Relaxed crystal structures

Cd4Te3O11(TeO3) (P-1), relaxed in HSE06:
{"group": "P-1", "cell": {"a": 7.433, "b": 8.372, "c": 10.065, "alpha": 86.98, "beta": 78.85, "gamma": 77.16}, "sites": [["Cd", "1a", 0, 0, 0], ["Cd", "1d", 0.5, 0, 0], ["Cd", "2i", 0.1907, 0.3477, 0.8909], ["Cd", "2i", 0.2558, 0.493, 0.4942], ["Cd", "2i", 0.3069, 0.6241, 0.1131], ["Te", "2i", 0.0414, 0.1683, 0.6479], ["Te", "2i", 0.1194, 0.2708, 0.2326], ["Te", "2i", 0.377, 0.7226, 0.7741], ["Te", "2i", 0.4395, 0.9037, 0.3466], ["O", "2i", 0.0027, 0.8224, 0.1623], ["O", "2i", 0.0443, 0.3544, 0.4076], ["O", "2i", 0.0629, 0.4655, 0.1336], ["O", "2i", 0.1158, 0.7984, 0.7574], ["O", "2i", 0.1981, 0.6913, 0.3418], ["O", "2i", 0.2044, 0.1564, 0.0672], ["O", "2i", 0.2117, 0.0527, 0.3227], ["O", "2i", 0.2289, 0.2896, 0.6436], ["O", "2i", 0.3184, 0.8436, 0.9348], ["O", "2i", 0.3594, 0.329, 0.2211], ["O", "2i", 0.3689, 0.5319, 0.8875], ["O", "2i", 0.4114, 0.9347, 0.6698], ["O", "2i", 0.432, 0.6126, 0.6105], ["O", "2i", 0.4948, 0.1796, 0.8264]]}

Ag2Hg2Te3O12 (P21/c), relaxed in HSE06:
{"group": "P2_1/c", "cell": {"a": 6.47, "b": 6.26, "c": 14.509, "beta": 113.15}, "sites": [["Ag", "4e", 0.104, 0.1444, 0.2916], ["Hg", "4e", 0.2996, 0.5476, 0.1019], ["Te", "2a", 0, 0, 0], ["Te", "4e", 0.4094, 0.5986, 0.3961], ["O", "4e", -0.0116, 0.2253, 0.4413], ["O", "4e", 0.1199, 0.6279, 0.4089], ["O", "4e", 0.2654, 0.0202, 0.7709], ["O", "4e", 0.2905, 0.0696, 0.1039], ["O", "4e", 0.4014, 0.6136, 0.8576], ["O", "4e", 0.4511, 0.1808, 0.9616]]}

K3Tl(TeO3)2 (P-3), relaxed in HSE06:
{"group": "P-3", "cell": {"a": 6.393, "c": 7.182}, "sites": [["K", "1a", 0, 0, 0], ["K", "2d", "1/3", "2/3", 0.3791], ["Tl", "1b", 0, 0, 0.5], ["Te", "2d", "1/3", "2/3", 0.8599], ["O", "6g", 0.1009, 0.3876, 0.7433]]}

Cs2GeTe3O12 (R-3m), relaxed in HSE06:
{"group": "R-3m", "cell": {"a": 7.182, "c": 17.012}, "sites": [["Cs", "6c", 0, 0, 0.3714], ["Ge", "3a", 0, 0, 0], ["Te", "9d", 0.5, 0, 0.5], ["O", "18h", 0.1274, 0.8726, 0.9394], ["O", "18h", 0.1295, 0.8705, 0.1931]]}
